Relaxed structures from a DFT study of a vacancy of O next to interstitial H in Si2N2O (Cmc21)

They can include metastable forms, forms that only their symmetry keeps from distorting, and reference structures, such as a clean host or a free molecule. Many lattices were held, and may come from another functional. Learned potentials proposed many of the starting structures, and made any amorphous part.

A supercell with the defect (1 H, 32 N, 15 O and 32 Si atoms, charge -1), relaxed in r2SCAN:
80
Lattice="8.8847 5.501 0 4.4423 -8.2515 4.8559 4.4423 2.7505 -9.7118" pbc="T T T"
Si 10.191 6.275 -9.687
Si 7.342 -0.826 -7.285
Si 6.002 1.93 -7.305
Si 11.744 1.929 -7.286
Si 10.436 4.658 -7.279
O 4.414 1.588 -7.114
O 8.871 4.336 -7.004
N 10.795 0.7 -6.552
N 6.947 0.689 -6.536
N 6.373 3.438 -6.546
N 11.375 3.433 -6.521
N 15.286 3.44 -6.53
N 10.808 6.171 -6.52
H 12.854 -0.346 -5.473
Si 12.193 -1.653 -4.967
Si 6.013 -1.916 -4.859
Si 7.337 0.825 -4.861
Si 10.51 0.796 -4.85
Si 6.018 3.573 -4.871
Si 11.746 3.586 -4.85
Si 16.154 0.793 -4.847
Si 10.444 6.322 -4.847
O 8.855 -4.424 -4.581
O 8.919 1.091 -4.595
O 13.323 3.928 -4.623
N 6.375 -3.426 -4.104
N 11.441 -3.382 -4.142
N 6.94 -0.679 -4.104
N 10.957 -0.679 -4.08
N 15.649 -0.696 -4.102
N 6.41 2.069 -4.106
N 11.389 2.08 -4.099
N 10.802 4.812 -4.088
Si 11.749 -3.566 -2.485
Si 10.499 -0.842 -2.452
Si 16.149 -0.844 -2.457
Si 6.016 -3.573 -2.429
Si 7.337 -0.822 -2.435
Si 5.996 1.907 -2.436
Si 11.746 1.931 -2.425
Si 10.411 4.68 -2.41
O 8.911 -1.151 -2.219
O 4.438 1.49 -2.23
O 13.325 1.622 -2.168
O 8.838 4.316 -2.163
N 6.929 -4.83 -1.681
N 6.408 -2.065 -1.678
N 11.39 -2.079 -1.66
N 1.895 0.7 -1.678
N 6.962 0.69 -1.678
N 10.835 0.68 -1.669
N 6.278 3.427 -1.662
N 11.361 3.441 -1.671
Si 7.306 -4.687 -0.004
Si 2.869 -1.905 -0.002
Si 6.023 -1.923 -0.006
Si 11.746 -1.937 0.007
Si 7.314 0.84 0.002
Si 10.463 0.831 -0.001
Si 1.591 0.896 0.016
O 8.882 -4.37 0.232
O 4.449 -1.588 0.219
O 13.316 -1.599 0.266
O 8.891 1.167 0.25
N 6.383 -3.436 0.741
N 1.955 -0.662 0.745
N 6.953 -0.684 0.746
N 6.934 -6.194 0.751
N 11.364 -3.439 0.77
N 10.829 -0.68 0.756
N 6.365 2.046 0.766
N 11.399 2.074 0.754
Si 7.315 -6.335 2.435
Si 6.058 -3.594 2.434
Si 10.457 -0.819 2.428
Si 11.696 -3.602 2.457
O 4.472 -3.927 2.675
O 8.881 -1.109 2.658
N 7.05 -4.804 3.144
N 11.364 -2.071 3.184

A supercell with the defect (1 H, 32 N, 15 O and 32 Si atoms, charge -1), relaxed in HSE06:
80
Lattice="8.8847 5.501 0 4.4423 -8.2515 4.8559 4.4423 2.7505 -9.7118" pbc="T T T"
Si 10.194 6.276 -9.686
Si 7.338 -0.823 -7.284
Si 6.005 1.933 -7.304
Si 11.743 1.929 -7.285
Si 10.439 4.661 -7.278
O 4.415 1.606 -7.124
O 8.872 4.356 -7.016
N 6.936 0.686 -6.531
N 10.805 0.696 -6.547
N 6.385 3.436 -6.542
N 11.366 3.43 -6.517
N 15.295 3.436 -6.525
N 10.821 6.167 -6.516
H 12.844 -0.357 -5.484
Si 12.185 -1.658 -4.967
Si 6.016 -1.919 -4.857
Si 7.336 0.824 -4.859
Si 6.02 3.572 -4.87
Si 10.512 0.792 -4.849
Si 16.156 0.792 -4.845
Si 11.745 3.582 -4.849
Si 10.447 6.319 -4.846
O 8.858 -4.436 -4.591
O 8.919 1.076 -4.607
O 13.324 3.907 -4.631
N 6.389 -3.423 -4.099
N 11.434 -3.375 -4.14
N 6.929 -0.675 -4.099
N 10.964 -0.677 -4.073
N 15.643 -0.693 -4.099
N 6.421 2.073 -4.101
N 11.378 2.081 -4.094
N 10.815 4.815 -4.084
Si 11.748 -3.562 -2.485
Si 16.149 -0.842 -2.457
Si 6.018 -3.572 -2.428
Si 7.334 -0.82 -2.433
Si 10.499 -0.84 -2.449
Si 5.998 1.911 -2.434
Si 11.745 1.931 -2.423
Si 10.413 4.681 -2.409
O 8.909 -1.133 -2.227
O 4.438 1.51 -2.239
O 13.325 1.639 -2.18
O 8.838 4.333 -2.177
N 6.919 -4.833 -1.677
N 6.419 -2.069 -1.674
N 11.377 -2.082 -1.655
N 1.907 0.695 -1.673
N 6.95 0.687 -1.674
N 10.846 0.676 -1.664
N 6.288 3.426 -1.657
N 11.35 3.436 -1.667
Si 7.304 -4.69 -0.003
Si 2.865 -1.908 -0.001
Si 6.024 -1.926 -0.004
Si 11.744 -1.939 0.009
Si 7.31 0.838 0.004
Si 10.464 0.828 0.001
Si 1.594 0.896 0.018
O 8.883 -4.39 0.221
O 4.448 -1.609 0.209
O 8.889 1.147 0.24
O 13.317 -1.618 0.255
N 6.396 -3.433 0.745
N 1.967 -0.657 0.749
N 6.922 -6.19 0.756
N 11.351 -3.435 0.775
N 6.94 -0.68 0.751
N 10.841 -0.676 0.762
N 6.375 2.051 0.769
N 11.384 2.078 0.759
Si 7.312 -6.333 2.436
Si 6.059 -3.593 2.434
Si 10.459 -0.818 2.431
Si 11.695 -3.599 2.458
O 8.881 -1.096 2.649
O 4.47 -3.909 2.661
N 7.037 -4.808 3.149
N 11.356 -2.073 3.189

A supercell with the defect (1 H, 32 N, 15 O and 32 Si atoms, charge -1), relaxed in PBEsol:
80
Lattice="8.8847 5.501 0 4.4423 -8.2515 4.8559 4.4423 2.7505 -9.7118" pbc="T T T"
Si 10.164 6.281 -9.689
Si 7.349 -0.827 -7.287
Si 5.994 1.926 -7.31
Si 11.752 1.924 -7.289
Si 10.428 4.651 -7.285
O 4.409 1.553 -7.11
O 8.867 4.295 -6.993
N 10.786 0.699 -6.561
N 6.353 3.444 -6.557
N 6.962 0.696 -6.543
N 11.391 3.436 -6.53
N 15.272 3.446 -6.538
N 10.785 6.171 -6.529
H 12.855 -0.338 -5.472
Si 12.186 -1.667 -4.961
Si 6.008 -1.905 -4.862
Si 7.348 0.834 -4.864
Si 10.519 0.796 -4.854
Si 6.015 3.581 -4.873
Si 11.751 3.593 -4.853
Si 16.15 0.797 -4.848
Si 10.437 6.326 -4.849
O 8.849 -4.402 -4.554
O 8.929 1.119 -4.579
O 13.323 3.971 -4.605
N 11.452 -3.368 -4.157
N 6.356 -3.424 -4.113
N 6.958 -0.678 -4.111
N 10.949 -0.687 -4.085
N 15.639 -0.696 -4.111
N 6.399 2.069 -4.113
N 11.414 2.076 -4.108
N 10.781 4.807 -4.095
Si 11.751 -3.571 -2.491
Si 16.145 -0.851 -2.465
Si 10.496 -0.847 -2.451
Si 6.013 -3.577 -2.431
Si 7.343 -0.825 -2.436
Si 5.991 1.903 -2.437
Si 11.753 1.926 -2.426
Si 10.402 4.673 -2.411
O 8.912 -1.187 -2.198
O 4.438 1.45 -2.213
O 13.326 1.589 -2.142
O 8.834 4.278 -2.142
N 6.947 -4.828 -1.69
N 6.394 -2.061 -1.686
N 11.41 -2.077 -1.666
N 1.874 0.703 -1.686
N 6.982 0.696 -1.687
N 10.819 0.683 -1.677
N 6.253 3.432 -1.668
N 11.378 3.445 -1.68
Si 7.311 -4.684 -0.007
Si 2.876 -1.896 -0.005
Si 6.022 -1.918 -0.007
Si 11.752 -1.93 0.008
Si 7.32 0.849 0
Si 10.46 0.84 -0.002
Si 1.583 0.905 0.014
O 4.453 -1.551 0.24
O 8.883 -4.337 0.253
O 13.316 -1.561 0.291
O 8.893 1.206 0.272
N 6.953 -6.2 0.741
N 6.367 -3.44 0.733
N 1.944 -0.657 0.736
N 6.975 -0.686 0.737
N 10.813 -0.679 0.748
N 11.417 2.076 0.746
N 11.38 -3.441 0.765
N 6.35 2.046 0.756
Si 7.319 -6.345 2.431
Si 6.058 -3.602 2.432
Si 10.456 -0.821 2.427
Si 11.697 -3.609 2.458
O 4.474 -3.956 2.696
O 8.884 -1.142 2.683
N 7.064 -4.808 3.137
N 11.383 -2.066 3.176

A supercell with the defect (1 H, 32 N, 15 O and 32 Si atoms, charge -1), relaxed in RPBE:
80
Lattice="8.8847 5.501 0 4.4423 -8.2515 4.8559 4.4423 2.7505 -9.7118" pbc="T T T"
Si 10.163 6.282 -9.692
Si 7.356 -0.835 -7.288
Si 5.986 1.916 -7.312
Si 11.758 1.917 -7.291
Si 10.419 4.639 -7.285
O 4.406 1.5 -7.096
O 8.864 4.239 -6.978
N 6.983 0.699 -6.552
N 10.761 0.705 -6.57
N 6.325 3.447 -6.564
N 11.415 3.441 -6.538
N 15.249 3.45 -6.547
N 10.754 6.175 -6.538
H 12.838 -0.321 -5.449
Si 12.195 -1.645 -4.966
Si 6.003 -1.896 -4.864
Si 7.352 0.843 -4.866
Si 10.51 0.807 -4.855
Si 6.007 3.59 -4.874
Si 11.758 3.603 -4.854
Si 16.154 0.806 -4.85
Si 10.432 6.336 -4.849
O 8.926 1.177 -4.564
O 13.324 4.023 -4.591
O 8.847 -4.353 -4.539
N 11.471 -3.376 -4.161
N 6.987 -0.683 -4.121
N 10.922 -0.691 -4.094
N 15.654 -0.699 -4.118
N 6.369 2.063 -4.124
N 11.439 2.075 -4.115
N 15.214 2.074 -4.121
N 10.757 4.804 -4.104
Si 11.756 -3.582 -2.493
Si 10.492 -0.857 -2.453
Si 16.147 -0.861 -2.466
Si 6.006 -3.586 -2.433
Si 7.351 -0.836 -2.438
Si 5.987 1.893 -2.439
Si 11.759 1.918 -2.427
Si 10.4 4.667 -2.411
O 8.914 -1.24 -2.18
O 4.44 1.406 -2.194
O 13.326 1.534 -2.127
O 8.839 4.233 -2.121
N 6.972 -4.824 -1.699
N 6.368 -2.057 -1.695
N 11.44 -2.073 -1.675
N 1.853 0.71 -1.694
N 7.009 0.699 -1.695
N 10.793 0.688 -1.687
N 6.239 3.432 -1.678
N 11.407 3.45 -1.688
Si 7.318 -4.674 -0.008
Si 2.884 -1.887 -0.005
Si 6.017 -1.909 -0.008
Si 11.761 -1.922 0.007
Si 10.456 0.849 -0.004
Si 1.579 0.913 0.013
Si 7.329 0.856 -0.001
O 8.882 -4.278 0.27
O 4.454 -1.497 0.259
O 13.318 -1.508 0.311
O 8.895 1.257 0.289
N 6.983 -6.205 0.731
N 6.339 -3.445 0.724
N 1.917 -0.664 0.727
N 7.003 -0.692 0.727
N 10.789 -0.685 0.738
N 6.327 2.036 0.75
N 11.446 2.07 0.737
N 11.41 -3.447 0.756
Si 7.328 -6.352 2.431
Si 6.052 -3.61 2.431
Si 10.452 -0.829 2.423
Si 11.707 -3.618 2.457
O 4.474 -4.004 2.717
O 8.885 -1.186 2.694
N 7.088 -4.802 3.125
N 11.406 -2.064 3.167
